Relaxed structures: Cmcm TiSi2(010) on Fm-3m RbF(100)

5 cells of TiSi2(010) on 4 of RbF(100), with [10-2] along [011]; the film is strained by +0.3% and −0.8% in the plane and +0.1% along its normal. The learned potential PET-MAD placed the film on the substrate, for up to three pairs of terminations. DFT then relaxed up to 6 Å on each side of the interface, with the rest of the substrate held and the rest of the film rigid, and the same atoms of each slab alone.

The interface (28 F, 28 Rb, 40 Si and 20 Ti atoms), relaxed in r2SCAN+rVV10:
116
Lattice="7.9028 0 0 0 7.9028 0 0 0 44.8" pbc="T T F"
Rb 0 0.001 6.663
Rb 3.951 0.001 6.663
F 1.975 1.975 6.716
F 5.927 1.975 6.716
Rb 0 3.952 6.663
Rb 3.951 3.952 6.663
F 1.975 5.926 6.716
F 5.927 5.926 6.716
F 0.001 0.005 9.438
F 3.952 0.005 9.438
F 0.001 3.956 9.438
F 3.952 3.956 9.438
Rb 1.985 1.984 9.468
Rb 5.937 1.984 9.468
Rb 1.985 5.936 9.468
Rb 5.937 5.936 9.468
Rb 0 0 12.263
Rb 3.951 0 12.263
F 1.976 1.976 12.263
F 5.927 1.976 12.263
Rb 0 3.951 12.263
Rb 3.951 3.951 12.263
F 1.976 5.927 12.263
F 5.927 5.927 12.263
F 0 0 15.057
F 3.951 0 15.057
Rb 1.976 1.976 15.057
Rb 5.927 1.976 15.057
F 0 3.951 15.057
F 3.951 3.951 15.057
Rb 1.976 5.927 15.057
Rb 5.927 5.927 15.057
Rb 0 0 17.851
Rb 3.951 0 17.851
F 1.976 1.976 17.851
F 5.927 1.976 17.851
Rb 0 3.951 17.851
Rb 3.951 3.951 17.851
F 1.976 5.927 17.851
F 5.927 5.927 17.851
Rb 5.919 1.964 20.598
Rb 5.938 5.94 20.598
F 0.087 0.017 20.688
Rb 1.999 1.985 20.662
F 0.067 3.93 20.661
F 3.89 3.974 20.663
Rb 1.958 5.921 20.664
F 3.868 7.891 20.698
F 5.878 1.958 23.167
F 5.977 5.981 23.163
Rb 7.766 3.793 23.64
Rb 4.123 4.127 23.641
Rb 4.084 0.093 23.738
Rb 7.768 7.853 23.706
F 2.434 2.297 24.561
F 1.451 5.702 24.57
Ti 2.67 2.386 26.558
Ti 1.173 5.632 26.558
Ti 7.414 0.871 26.941
Ti 5.875 4.016 26.935
Si 6.693 6.373 26.939
Ti 4.328 7.153 26.95
Si 5.049 1.656 26.985
Si 1.918 0.06 27.07
Si 0.339 3.248 27.164
Si 3.505 4.774 27.173
Si 0.327 7.14 28.741
Si 3.503 0.881 28.752
Si 6.615 2.427 28.803
Si 1.92 4.01 28.773
Si 5.136 5.603 28.8
Ti 1.133 1.638 29.441
Ti 2.703 6.384 29.441
Ti 5.87 0.064 29.484
Ti 4.263 3.231 29.465
Ti 7.482 4.792 29.467
Si 1.919 0.061 31.429
Si 7.451 0.843 31.433
Si 5.075 1.645 31.437
Si 2.702 2.435 31.426
Si 0.337 3.222 31.435
Si 5.871 4.013 31.44
Si 3.502 4.804 31.434
Si 1.136 5.592 31.426
Si 6.666 6.381 31.436
Si 4.289 7.183 31.432
Ti 3.5 0.853 33.431
Ti 6.661 2.433 33.431
Ti 1.919 4.014 33.431
Ti 5.08 5.594 33.431
Ti 0.339 7.175 33.431
Si 5.871 0.062 34.05
Si 1.129 1.643 34.05
Si 4.29 3.223 34.05
Si 7.452 4.804 34.05
Si 2.71 6.384 34.05
Si 7.449 0.849 35.675
Si 2.707 2.429 35.675
Si 5.869 4.01 35.675
Si 1.127 5.59 35.675
Si 4.288 7.171 35.675
Ti 1.918 0.058 36.158
Ti 5.079 1.638 36.158
Ti 0.338 3.219 36.158
Ti 3.499 4.799 36.158
Ti 6.66 6.38 36.158
Si 5.864 0.061 38.19
Si 3.497 0.849 38.176
Si 1.122 1.642 38.19
Si 6.658 2.429 38.176
Si 4.283 3.223 38.19
Si 1.917 4.01 38.176
Si 7.445 4.803 38.19
Si 5.078 5.59 38.176
Si 2.703 6.384 38.19
Si 0.336 7.171 38.176

The strained slab of Cmcm TiSi2(010) alone (40 Si and 20 Ti atoms), relaxed in r2SCAN+rVV10:
60
Lattice="7.9028 0 0 0 7.9028 0 0 0 25.6" pbc="T T F"
Ti 7.443 0.856 7.12
Ti 2.72 2.45 7.112
Ti 5.856 4.012 7.113
Ti 1.132 5.606 7.119
Ti 4.285 7.182 7.11
Si 5.078 1.647 7.209
Si 3.497 4.815 7.179
Si 1.917 0.074 7.313
Si 0.336 3.231 7.312
Si 6.657 6.388 7.299
Si 3.515 0.869 9.02
Si 6.645 2.427 9.021
Si 1.936 4.036 9.013
Si 5.057 5.592 9.009
Si 0.333 7.182 9.039
Ti 5.867 0.06 9.732
Ti 1.13 1.654 9.725
Ti 4.288 3.23 9.733
Ti 7.446 4.807 9.724
Ti 2.706 6.402 9.732
Si 1.917 0.071 11.697
Si 7.449 0.86 11.694
Si 5.079 1.649 11.697
Si 2.707 2.441 11.694
Si 0.337 3.231 11.695
Si 5.868 4.021 11.694
Si 3.497 4.812 11.696
Si 1.126 5.6 11.693
Si 6.657 6.39 11.697
Si 4.287 7.181 11.696
Ti 3.497 0.859 13.688
Ti 6.658 2.44 13.688
Ti 1.917 4.02 13.688
Ti 5.078 5.601 13.688
Ti 0.336 7.182 13.688
Si 5.868 0.069 14.306
Si 1.127 1.649 14.306
Si 4.288 3.23 14.306
Si 7.449 4.81 14.306
Si 2.707 6.391 14.306
Si 7.447 0.855 15.932
Si 2.705 2.436 15.932
Si 5.866 4.016 15.932
Si 1.124 5.597 15.932
Si 4.285 7.178 15.932
Ti 1.916 0.064 16.414
Ti 5.077 1.645 16.414
Ti 0.335 3.225 16.414
Ti 3.496 4.806 16.414
Ti 6.657 6.386 16.414
Si 5.861 0.068 18.447
Si 3.495 0.856 18.432
Si 1.12 1.649 18.447
Si 6.656 2.436 18.432
Si 4.281 3.229 18.447
Si 1.914 4.017 18.432
Si 7.442 4.81 18.447
Si 5.075 5.597 18.432
Si 2.7 6.391 18.447
Si 0.333 7.178 18.432

The interface (28 F, 28 Rb, 40 Si and 20 Ti atoms), relaxed in r2SCAN+rVV10:
116
Lattice="7.9028 0 0 0 7.9028 0 0 0 46.08" pbc="T T F"
Rb 0 0.001 7.001
Rb 3.951 0.001 7.001
Rb 0 3.952 7.001
Rb 3.951 3.952 7.001
F 1.975 1.975 7.054
F 5.927 1.975 7.054
F 1.975 5.926 7.054
F 5.927 5.926 7.054
F 0.001 0.005 9.775
F 3.952 0.005 9.775
Rb 1.985 1.984 9.805
Rb 5.937 1.984 9.805
F 0.001 3.956 9.775
F 3.952 3.956 9.775
Rb 1.985 5.936 9.805
Rb 5.937 5.936 9.805
Rb 0 0 12.601
Rb 3.951 0 12.601
F 1.976 1.976 12.601
F 5.927 1.976 12.601
Rb 0 3.951 12.601
Rb 3.951 3.951 12.601
F 1.976 5.927 12.601
F 5.927 5.927 12.601
F 0 0 15.395
F 3.951 0 15.395
Rb 1.976 1.976 15.395
Rb 5.927 1.976 15.395
F 0 3.951 15.395
F 3.951 3.951 15.395
Rb 1.976 5.927 15.395
Rb 5.927 5.927 15.395
Rb 0 0 18.189
Rb 3.951 0 18.189
F 1.976 1.976 18.189
F 5.927 1.976 18.189
Rb 0 3.951 18.189
Rb 3.951 3.951 18.189
F 1.976 5.927 18.189
F 5.927 5.927 18.189
Rb 5.927 5.935 20.93
Rb 1.975 1.984 20.963
Rb 5.926 1.985 20.969
F 3.983 3.993 21.039
F 7.87 3.993 21.037
Rb 1.975 5.936 20.97
F 3.983 7.879 21.039
F 7.869 7.88 21.039
F 1.97 2.002 23.636
F 5.92 1.998 23.625
F 1.969 5.947 23.627
Rb 0.051 0.107 23.911
Rb 3.86 0.078 23.913
Rb 0.074 3.918 23.909
Rb 3.892 3.89 23.915
F 5.93 5.99 25.038
Si 5.932 6.004 26.789
Si 4.366 1.26 27.332
Si 7.502 2.855 27.349
Si 2.779 4.442 27.338
Si 1.186 7.579 27.343
Ti 6.725 0.469 27.8
Ti 1.984 2.058 27.795
Ti 5.139 3.643 27.802
Ti 0.398 5.218 27.8
Ti 3.566 6.802 27.803
Si 6.721 4.432 29.749
Si 5.147 7.585 29.749
Si 2.774 0.474 29.762
Si 0.399 1.266 29.756
Si 5.934 2.057 29.763
Si 3.565 2.849 29.757
Si 1.191 3.641 29.761
Si 4.356 5.223 29.754
Si 1.982 6.009 29.758
Si 7.511 6.795 29.753
Ti 4.353 1.264 31.756
Ti 7.514 2.851 31.756
Ti 2.775 4.428 31.757
Ti 5.934 6.009 31.771
Ti 1.189 7.591 31.757
Si 6.723 0.478 32.332
Si 1.982 2.058 32.332
Si 5.143 3.639 32.332
Si 0.401 5.22 32.332
Si 3.562 6.8 32.332
Si 0.403 1.265 33.921
Si 3.564 2.846 33.921
Si 6.725 4.426 33.921
Si 1.983 6.007 33.921
Si 5.144 7.588 33.921
Ti 2.777 0.474 34.487
Ti 5.938 2.055 34.487
Ti 1.196 3.635 34.487
Ti 4.357 5.216 34.487
Ti 7.518 6.796 34.487
Si 6.73 0.479 36.504
Si 4.358 1.27 36.492
Si 1.988 2.06 36.504
Si 7.519 2.85 36.492
Si 5.149 3.64 36.504
Si 2.777 4.431 36.492
Si 0.408 5.221 36.504
Si 5.938 6.011 36.492
Si 3.569 6.801 36.504
Si 1.197 7.592 36.492
Ti 0.406 1.268 38.461
Ti 3.567 2.849 38.461
Ti 6.728 4.429 38.461
Ti 1.986 6.01 38.461
Ti 5.148 7.59 38.461
Si 2.777 0.476 39.057
Si 5.938 2.056 39.057
Si 1.196 3.637 39.057
Si 4.357 5.217 39.057
Si 7.518 6.798 39.057

The strained slab of Cmcm TiSi2(010) alone (40 Si and 20 Ti atoms), relaxed in r2SCAN+rVV10:
60
Lattice="7.9028 0 0 0 7.9028 0 0 0 25.6" pbc="T T F"
Si 4.355 1.274 6.988
Si 7.516 2.854 6.988
Si 2.774 4.435 6.988
Si 5.936 6.016 6.987
Si 1.194 7.596 6.988
Ti 6.726 0.484 7.468
Ti 1.984 2.064 7.468
Ti 5.145 3.645 7.468
Ti 0.403 5.226 7.468
Ti 3.565 6.806 7.468
Si 2.774 0.484 9.437
Si 0.404 1.274 9.433
Si 5.936 2.064 9.437
Si 3.565 2.855 9.433
Si 1.194 3.645 9.437
Si 6.726 4.435 9.433
Si 4.355 5.226 9.437
Si 1.984 6.016 9.433
Si 7.516 6.806 9.437
Si 5.145 7.596 9.433
Ti 4.355 1.274 11.43
Ti 7.516 2.855 11.43
Ti 2.774 4.435 11.43
Ti 5.935 6.016 11.43
Ti 1.194 7.596 11.43
Si 6.725 0.484 12.012
Si 1.983 2.065 12.012
Si 5.144 3.646 12.012
Si 0.403 5.226 12.012
Si 3.564 6.807 12.012
Si 0.405 1.272 13.601
Si 3.566 2.852 13.601
Si 6.727 4.433 13.601
Si 1.985 6.013 13.601
Si 5.146 7.594 13.601
Ti 2.778 0.48 14.167
Ti 5.94 2.061 14.167
Ti 1.198 3.642 14.167
Ti 4.359 5.222 14.167
Ti 7.52 6.803 14.167
Si 6.732 0.486 16.183
Si 4.359 1.276 16.171
Si 1.99 2.066 16.183
Si 7.521 2.857 16.171
Si 5.151 3.647 16.183
Si 2.779 4.437 16.171
Si 0.409 5.227 16.183
Si 5.94 6.018 16.171
Si 3.571 6.808 16.183
Si 1.198 7.598 16.171
Ti 0.408 1.274 18.141
Ti 3.569 2.855 18.141
Ti 6.73 4.436 18.141
Ti 1.988 6.016 18.141
Ti 5.149 7.597 18.141
Si 2.778 0.482 18.737
Si 5.94 2.063 18.737
Si 1.198 3.643 18.737
Si 4.359 5.224 18.737
Si 7.52 6.804 18.737

The interface (28 F, 28 Rb, 40 Si and 20 Ti atoms), relaxed in r2SCAN+rVV10:
116
Lattice="7.9028 0 0 0 7.9028 0 0 0 44.8" pbc="T T F"
Rb 0 0.001 6.617
Rb 3.951 0.001 6.617
Rb 0 3.952 6.617
Rb 3.951 3.952 6.617
F 1.975 1.975 6.67
F 5.927 1.975 6.67
F 1.975 5.926 6.67
F 5.927 5.926 6.67
F 0.001 0.005 9.391
F 3.952 0.005 9.391
Rb 1.985 1.984 9.421
Rb 5.937 1.984 9.421
F 0.001 3.956 9.391
F 3.952 3.956 9.391
Rb 1.985 5.936 9.421
Rb 5.937 5.936 9.421
Rb 0 0 12.217
Rb 3.951 0 12.217
F 1.976 1.976 12.217
F 5.927 1.976 12.217
Rb 0 3.951 12.217
Rb 3.951 3.951 12.217
F 1.976 5.927 12.217
F 5.927 5.927 12.217
F 0 0 15.011
F 3.951 0 15.011
Rb 1.976 1.976 15.011
Rb 5.927 1.976 15.011
F 0 3.951 15.011
F 3.951 3.951 15.011
Rb 1.976 5.927 15.011
Rb 5.927 5.927 15.011
Rb 0 0 17.805
Rb 3.951 0 17.805
F 1.976 1.976 17.805
F 5.927 1.976 17.805
Rb 0 3.951 17.805
Rb 3.951 3.951 17.805
F 1.976 5.927 17.805
F 5.927 5.927 17.805
F 0.014 0.016 20.594
F 3.96 0.008 20.598
Rb 1.991 1.99 20.6
Rb 5.935 1.983 20.605
F 0.01 3.958 20.598
F 3.964 3.965 20.597
Rb 1.984 5.935 20.601
Rb 5.943 5.94 20.591
F 5.95 5.939 23.333
Rb 0.023 0.017 23.366
Rb 3.968 0.001 23.373
F 2 1.991 23.351
F 5.934 1.985 23.37
Rb 0.005 3.954 23.375
Rb 3.966 3.974 23.371
F 1.982 5.941 23.365
Si 5.817 2.509 26.812
Si 1.873 6.441 26.843
Si 5.02 0.127 26.935
Si 2.652 0.89 26.861
Si 0.279 1.708 26.866
Si 3.461 3.277 26.934
Si 1.082 4.074 26.886
Si 6.599 4.863 26.893
Si 4.236 5.66 26.876
Si 7.398 7.233 26.902
Ti 1.866 2.491 28.949
Ti 6.608 0.913 28.956
Ti 5.026 4.079 28.97
Ti 0.286 5.654 28.957
Ti 3.447 7.232 28.97
Si 1.076 0.119 29.423
Si 4.237 1.703 29.431
Si 7.397 3.284 29.42
Si 2.654 4.864 29.433
Si 5.819 6.445 29.442
Si 2.656 0.914 31.057
Si 5.818 2.492 31.058
Si 1.073 4.074 31.056
Si 4.235 5.655 31.064
Si 7.401 7.234 31.06
Ti 5.027 0.122 31.669
Ti 0.285 1.703 31.669
Ti 3.447 3.283 31.669
Ti 6.608 4.864 31.669
Ti 1.866 6.444 31.669
Si 1.072 0.122 33.654
Si 6.606 0.915 33.653
Si 4.233 1.703 33.654
Si 1.865 2.495 33.653
Si 7.394 3.284 33.654
Si 5.026 4.076 33.653
Si 2.653 4.864 33.654
Si 0.284 5.657 33.653
Si 5.814 6.445 33.654
Si 3.445 7.237 33.653
Ti 2.655 0.913 35.609
Ti 5.816 2.493 35.609
Ti 1.075 4.074 35.609
Ti 4.236 5.654 35.609
Ti 7.397 7.235 35.609
Si 5.026 0.123 36.296
Si 0.285 1.704 36.296
Si 3.446 3.284 36.296
Si 6.607 4.865 36.296
Si 1.865 6.446 36.296
Si 6.608 0.914 38.039
Si 1.867 2.495 38.039
Si 5.028 4.075 38.039
Si 0.286 5.656 38.039
Si 3.447 7.236 38.039
Ti 1.076 0.123 38.202
Ti 4.237 1.704 38.202
Ti 7.399 3.284 38.202
Ti 2.657 4.865 38.202
Ti 5.818 6.446 38.202

The strained slab of Cmcm TiSi2(010) alone (40 Si and 20 Ti atoms), relaxed in r2SCAN+rVV10:
60
Lattice="7.9028 0 0 0 7.9028 0 0 0 25.6" pbc="T T F"
Si 5.025 0.123 7.139
Si 2.655 0.913 7.11
Si 0.283 1.704 7.139
Si 5.816 2.493 7.111
Si 3.445 3.284 7.138
Si 1.074 4.074 7.111
Si 6.606 4.864 7.139
Si 4.235 5.654 7.111
Si 1.865 6.444 7.139
Si 7.396 7.235 7.113
Ti 6.606 0.913 9.206
Ti 1.864 2.494 9.206
Ti 5.026 4.074 9.206
Ti 0.284 5.655 9.206
Ti 3.445 7.235 9.206
Si 1.074 0.123 9.674
Si 4.235 1.703 9.674
Si 7.396 3.284 9.674
Si 2.655 4.864 9.674
Si 5.816 6.445 9.675
Si 2.655 0.913 11.304
Si 5.816 2.493 11.304
Si 1.074 4.074 11.304
Si 4.235 5.655 11.304
Si 7.397 7.235 11.305
Ti 5.026 0.123 11.912
Ti 0.284 1.703 11.912
Ti 3.445 3.284 11.912
Ti 6.606 4.864 11.912
Ti 1.865 6.445 11.912
Si 1.071 0.123 13.897
Si 6.605 0.915 13.896
Si 4.232 1.703 13.897
Si 1.863 2.496 13.896
Si 7.393 3.284 13.897
Si 5.025 4.076 13.896
Si 2.652 4.865 13.897
Si 0.283 5.657 13.896
Si 5.813 6.445 13.897
Si 3.444 7.238 13.896
Ti 2.654 0.913 15.852
Ti 5.815 2.494 15.852
Ti 1.073 4.074 15.852
Ti 4.234 5.655 15.852
Ti 7.396 7.236 15.852
Si 5.025 0.124 16.539
Si 0.283 1.704 16.539
Si 3.444 3.285 16.539
Si 6.606 4.865 16.539
Si 1.864 6.446 16.539
Si 6.607 0.914 18.282
Si 1.865 2.495 18.282
Si 5.026 4.075 18.282
Si 0.285 5.656 18.282
Si 3.446 7.237 18.282
Ti 1.075 0.124 18.445
Ti 4.236 1.704 18.445
Ti 7.397 3.285 18.445
Ti 2.655 4.865 18.445
Ti 5.817 6.446 18.445
